Relaxed structures from a DFT study of the Σ83 (119)[1-10] symmetric tilt grain boundary in diamond-cubic Ge

They can include metastable forms and reference structures, such as a clean host or a free molecule. Learned potentials proposed many of the starting structures, and made any amorphous part.

The cleaved cell (Ge200), relaxed in r2SCAN with forces of up to 0.14 eV/Å left:
200
Lattice="8.028 0 0 -2.007 18.2847 0 0 0 44.5253" pbc="T T F"
Ge 7.658 2.358 6.387
Ge 3.016 7.14 6.771
Ge 1.634 16.347 6.886
Ge 2.07 2.427 7.193
Ge 4.409 12.152 7.494
Ge 4.056 16.485 7.637
Ge 3.023 4.63 7.717
Ge 7.031 7.022 7.699
Ge 7.079 4.449 7.827
Ge 2.996 0.238 8.136
Ge 7.036 0.448 8.101
Ge 1.184 7.998 8.309
Ge 4.875 8.05 8.294
Ge 2.03 12.327 8.258
Ge 4.945 14.37 8.66
Ge 1.124 14.585 8.681
Ge 5.013 4.331 9.15
Ge 1.039 4.344 9.263
Ge 4.966 10.408 9.29
Ge 1.063 10.307 9.379
Ge 0.978 0.259 9.584
Ge 4.99 0.465 9.574
Ge -0.994 14.605 9.988
Ge 1.122 6.55 10.327
Ge 5.078 6.521 10.251
Ge 3.076 14.635 10.268
Ge -1.015 10.63 10.71
Ge 0.993 2.428 10.789
Ge 5.024 2.554 10.823
Ge 3.059 10.547 10.889
Ge -1.026 16.743 11.224
Ge 2.986 16.882 11.245
Ge 7.088 6.751 11.597
Ge 3.111 6.793 11.688
Ge -0.955 12.876 11.77
Ge 3.121 12.819 11.941
Ge 2.993 2.722 12.187
Ge 7.031 2.714 12.19
Ge -0.985 8.985 12.599
Ge 0.975 17.03 12.624
Ge 5.006 17.011 12.629
Ge 3.044 8.97 12.78
Ge 7.013 4.942 13.213
Ge 1.042 13.149 13.202
Ge 2.988 4.939 13.273
Ge 5.158 13.05 13.356
Ge 2.987 0.869 13.811
Ge 7.027 0.861 13.816
Ge 0.975 9.216 14.078
Ge 5.098 9.173 14.11
Ge 1.017 15.332 14.389
Ge 5.023 15.304 14.394
Ge 5.024 5.139 14.598
Ge 0.943 5.186 14.607
Ge 1.092 11.51 14.984
Ge 5.009 1.031 15.19
Ge 0.996 1.092 15.208
Ge 5.266 11.367 15.221
Ge 4.993 7.323 15.747
Ge 0.882 7.367 15.748
Ge 3.021 15.546 15.817
Ge -1.007 15.624 15.789
Ge 5.056 3.253 16.134
Ge 0.993 3.309 16.155
Ge 3.111 11.689 16.359
Ge -0.696 11.742 16.642
Ge 2.923 7.536 17.053
Ge -1.01 17.737 17.063
Ge 3.02 17.685 17.066
Ge 6.928 7.368 17.25
Ge 3.037 3.517 17.404
Ge 7.03 3.32 17.531
Ge 2.992 13.865 17.577
Ge -0.986 13.99 17.577
Ge 2.691 9.834 17.874
Ge 1.003 17.953 18.495
Ge 3 5.61 18.602
Ge 0.399 10.55 18.598
Ge 5.016 17.884 18.557
Ge 6.993 5.413 18.664
Ge 5 14.081 18.974
Ge 0.993 14.246 18.999
Ge 6.703 8.934 19.136
Ge 3.018 1.981 19.264
Ge 7.022 1.874 19.509
Ge 4.44 9.883 19.546
Ge 1.022 5.196 19.971
Ge 4.978 5.193 20.022
Ge 0.845 12.241 20.343
Ge 4.878 12.135 20.444
Ge 5 16.175 20.385
Ge 0.998 16.308 20.377
Ge 1.072 2.738 20.553
Ge 4.95 2.741 20.574
Ge 3.354 8.434 21.272
Ge -0.883 8.153 21.434
Ge 1.285 7.022 21.543
Ge 5.127 6.82 21.805
Ge -1.109 12.217 21.786
Ge 2.859 12.25 21.776
Ge -1.014 16.296 21.875
Ge 2.985 16.335 21.882
Ge 1.711 2.135 22.849
Ge 4.281 2.159 22.878
Ge -1.02 10.084 22.961
Ge 2.989 10.137 22.985
Ge 2.907 14.223 23.236
Ge -1.065 14.187 23.251
Ge -0.964 18.146 23.65
Ge 2.946 18.171 23.66
Ge 1.787 6.127 23.764
Ge 4.309 6.06 23.913
Ge 0.988 9.94 24.333
Ge 4.994 9.97 24.338
Ge 1.082 3.869 24.49
Ge 4.867 3.814 24.632
Ge 4.938 14.011 24.64
Ge 0.939 14.004 24.69
Ge 5.006 18.019 25.075
Ge 0.99 17.877 25.179
Ge 1.06 7.776 25.433
Ge 4.931 7.811 25.487
Ge 7.024 3.645 25.81
Ge 0.998 11.825 25.87
Ge 4.999 11.848 25.873
Ge 2.914 3.601 26.097
Ge 4.982 15.83 26.281
Ge 0.978 15.76 26.398
Ge 7.02 7.534 26.712
Ge 7.017 1.44 26.903
Ge 2.978 7.643 26.926
Ge 2.968 1.345 26.992
Ge -1.016 11.62 27.238
Ge 3 11.597 27.281
Ge 6.996 5.286 27.661
Ge -1.063 15.601 27.746
Ge 2.908 5.351 27.821
Ge 3.024 15.583 27.76
Ge -1.018 9.405 28.335
Ge 0.956 1.211 28.393
Ge 5.015 1.218 28.36
Ge 2.984 9.447 28.531
Ge -0.986 13.419 28.879
Ge 3.058 13.402 28.914
Ge 4.99 5.041 29.027
Ge 0.878 5.152 29.202
Ge -1.092 17.325 29.502
Ge 3.008 17.338 29.477
Ge 0.916 9.215 29.831
Ge 5.06 9.156 29.801
Ge 0.977 2.91 30.222
Ge 5.007 2.889 30.206
Ge 1.023 13.205 30.264
Ge 5.083 13.157 30.291
Ge 4.969 6.823 30.645
Ge 0.966 17.135 30.81
Ge 0.764 6.981 30.898
Ge 4.961 17.137 30.959
Ge 1.059 11.048 31.45
Ge 5.179 10.99 31.457
Ge 7.012 2.636 31.642
Ge 3 2.717 31.644
Ge 0.983 14.978 31.929
Ge 2.93 6.702 31.969
Ge 4.988 14.935 31.969
Ge 6.748 6.533 32.299
Ge 2.999 0.445 32.665
Ge 3.127 10.835 32.748
Ge 6.965 0.495 32.833
Ge -0.864 10.966 32.947
Ge 3.044 4.621 33.274
Ge 2.961 14.7 33.314
Ge -1.012 14.867 33.316
Ge 6.967 4.343 33.403
Ge 3.458 8.535 33.451
Ge 1.024 0.252 34.18
Ge 4.909 0.301 34.235
Ge 5.717 7.791 34.172
Ge 2.97 12.558 34.499
Ge -1.009 12.775 34.522
Ge 1.037 4.438 34.758
Ge -0.589 9.357 34.792
Ge 4.939 4.246 34.851
Ge 1.763 8.453 35.148
Ge 3.15 16.291 35.231
Ge 2.034 2.235 35.272
Ge -1.106 16.313 35.314
Ge 4.968 12.966 35.893
Ge 1.044 15.289 35.934
Ge 4.384 2.062 35.993
Ge 0.978 12.734 35.992
Ge 5.227 6.391 36.134
Ge 0.951 6.369 36.391
Ge 4.996 15.479 36.79
Ge 4.94 10.723 36.862
Ge 2.708 9.695 37.128
Ge 3.107 7.201 37.163
Ge -0.941 9.599 37.231
Ge 6.994 7.038 37.855
Ge 0.864 11.213 38.138

The cleaved cell (Ge200), relaxed in r2SCAN with forces of up to 0.11 eV/Å left:
200
Lattice="8.028 0 0 -2.007 18.2847 0 0 0 44.5253" pbc="T T F"
Ge 1.284 11.367 6.629
Ge 3.593 5.988 6.855
Ge 3.419 10.202 6.981
Ge 5.837 10.826 6.998
Ge 7.621 2.039 7.437
Ge 5.982 6.273 7.706
Ge 6.804 8.552 8.118
Ge 1.673 16.155 8.078
Ge 2.025 2.093 8.221
Ge 2.985 8.053 8.206
Ge 7.018 4.191 8.73
Ge 3.03 4.299 8.7
Ge 4.063 16.331 8.778
Ge 1.902 12.112 8.946
Ge 4.493 11.946 9.02
Ge 3.022 0.043 9.247
Ge 7.049 0.289 9.219
Ge 0.898 8.328 9.488
Ge 4.897 8.261 9.746
Ge 5.063 14.292 9.807
Ge 1.27 14.4 9.844
Ge 4.999 4.214 10.197
Ge 0.993 4.46 10.152
Ge 0.997 0.234 10.699
Ge 5.01 0.423 10.676
Ge 1.143 10.47 10.674
Ge 5.029 10.436 10.869
Ge -0.875 14.561 11.135
Ge 4.988 6.424 11.326
Ge 0.999 6.626 11.283
Ge 3.163 14.548 11.409
Ge 0.997 2.514 11.756
Ge 5.01 2.511 11.931
Ge -0.894 10.724 12.058
Ge 3.041 10.615 12.249
Ge 3.06 16.833 12.331
Ge -0.952 16.73 12.356
Ge 2.999 6.749 12.713
Ge 7.021 6.743 12.658
Ge -0.91 12.957 13.036
Ge 7.056 2.704 13.238
Ge 3.154 12.871 13.212
Ge 2.961 2.72 13.255
Ge 1.051 16.997 13.747
Ge 5.063 16.983 13.749
Ge -0.962 8.937 13.779
Ge 3.041 8.883 13.947
Ge 2.941 4.932 14.348
Ge 7.006 4.931 14.286
Ge 1.076 13.205 14.445
Ge 5.192 13.086 14.589
Ge 3.004 0.87 14.893
Ge 7.063 0.864 14.895
Ge 5.107 9.141 15.261
Ge 0.99 9.156 15.257
Ge 5.052 15.337 15.575
Ge 1.047 15.375 15.586
Ge 5.004 5.135 15.667
Ge 0.92 5.165 15.717
Ge 1.105 11.475 16.139
Ge 5.033 1.041 16.274
Ge 1.019 1.072 16.316
Ge 5.274 11.34 16.386
Ge 0.889 7.321 16.911
Ge 5.002 7.289 16.881
Ge -0.983 15.648 16.965
Ge 3.051 15.573 16.99
Ge 5.058 3.261 17.23
Ge 0.993 3.292 17.269
Ge 3.119 11.67 17.515
Ge -0.683 11.719 17.795
Ge 2.937 7.509 18.197
Ge 3.039 17.721 18.195
Ge -0.995 17.757 18.212
Ge 6.93 7.339 18.393
Ge 3.042 3.504 18.521
Ge 7.029 3.303 18.65
Ge 3.01 13.859 18.717
Ge -0.968 13.976 18.717
Ge 2.7 9.81 19.022
Ge 1.023 17.964 19.631
Ge 3.017 5.587 19.74
Ge 0.41 10.531 19.747
Ge 5.028 17.897 19.695
Ge 7.006 5.389 19.801
Ge 5.017 14.069 20.112
Ge 1.01 14.233 20.139
Ge 6.711 8.915 20.273
Ge 3.028 1.984 20.402
Ge 7.027 1.877 20.648
Ge 4.453 9.869 20.688
Ge 1.036 5.185 21.106
Ge 4.992 5.174 21.162
Ge 0.862 12.229 21.484
Ge 5.01 16.167 21.51
Ge 1.013 16.301 21.505
Ge 4.893 12.123 21.579
Ge 1.081 2.735 21.697
Ge 4.957 2.731 21.723
Ge 3.371 8.423 22.414
Ge -0.872 8.138 22.569
Ge 1.298 7.014 22.674
Ge 5.14 6.804 22.94
Ge -1.096 12.205 22.92
Ge 2.876 12.236 22.916
Ge -1.005 16.289 22.998
Ge 2.998 16.321 23.013
Ge 1.712 2.134 24.002
Ge 4.286 2.149 24.031
Ge -1.006 10.072 24.09
Ge 3.006 10.126 24.128
Ge -1.051 14.179 24.379
Ge 2.924 14.21 24.373
Ge -0.963 18.13 24.772
Ge 2.95 18.149 24.793
Ge 1.795 6.121 24.897
Ge 4.318 6.049 25.048
Ge 0.998 9.926 25.464
Ge 5.015 9.958 25.476
Ge 1.088 3.876 25.651
Ge 4.876 3.81 25.787
Ge 0.951 13.986 25.822
Ge 4.959 13.994 25.776
Ge 5.015 17.998 26.205
Ge 0.985 17.844 26.298
Ge 1.055 7.766 26.565
Ge 4.941 7.801 26.62
Ge 7.028 3.662 26.982
Ge 1.012 11.807 27
Ge 5.027 11.834 27.014
Ge 2.925 3.606 27.259
Ge 5.003 15.807 27.423
Ge 0.985 15.731 27.538
Ge 7.021 7.53 27.861
Ge 7.031 1.431 28.016
Ge 2.979 7.629 28.04
Ge 2.967 1.322 28.085
Ge -0.986 11.592 28.392
Ge 3.017 11.573 28.4
Ge 6.976 5.308 28.854
Ge -1.048 15.546 28.906
Ge 3.04 15.557 28.894
Ge 2.911 5.369 28.992
Ge 5.012 1.221 29.434
Ge 0.973 1.179 29.5
Ge -1.013 9.389 29.502
Ge 2.985 9.423 29.639
Ge 3.076 13.366 30.037
Ge -0.968 13.36 30.069
Ge 4.969 5.108 30.256
Ge 0.876 5.161 30.369
Ge -1.058 17.295 30.631
Ge 3.043 17.356 30.563
Ge 5.03 9.13 30.936
Ge 0.945 9.161 30.964
Ge 0.966 2.89 31.304
Ge 4.955 2.884 31.267
Ge 1.085 13.138 31.43
Ge 5.068 13.063 31.457
Ge 4.951 6.883 31.939
Ge 1.036 17.143 31.921
Ge 0.767 6.97 32.106
Ge 4.975 17.125 32.065
Ge 6.96 2.617 32.645
Ge 1.1 10.964 32.603
Ge 2.976 2.734 32.73
Ge 5.081 10.883 32.651
Ge 5.067 14.91 33.045
Ge 1.166 14.98 33.031
Ge 2.904 6.773 33.274
Ge 6.757 6.671 33.587
Ge 2.936 0.483 33.749
Ge 6.983 0.514 33.914
Ge -0.885 10.82 33.981
Ge 3.07 10.614 34.069
Ge -0.881 15.025 34.322
Ge 6.972 4.305 34.378
Ge 2.998 4.603 34.398
Ge 3.135 14.634 34.526
Ge 3.167 8.368 35.103
Ge 4.911 0.238 35.266
Ge 1.014 0.438 35.308
Ge -1.11 12.834 35.266
Ge 5.613 7.791 35.68
Ge 2.916 12.459 35.724
Ge 1.009 4.206 35.781
Ge 5.033 4.336 35.894
Ge -0.687 9.505 36.057
Ge -0.948 16.455 36.288
Ge 3.922 2.208 36.376
Ge 2.707 16.309 36.392
Ge 0.105 6.259 36.789
Ge 1.391 8.354 36.947
Ge 5.037 12.97 36.934
Ge 0.812 13.183 36.919
Ge 4.924 15.471 36.897
Ge 1.521 2.118 37.107
Ge 5.711 6.16 37.559
Ge -0.968 11.586 37.624
Ge 0.813 15.568 37.896
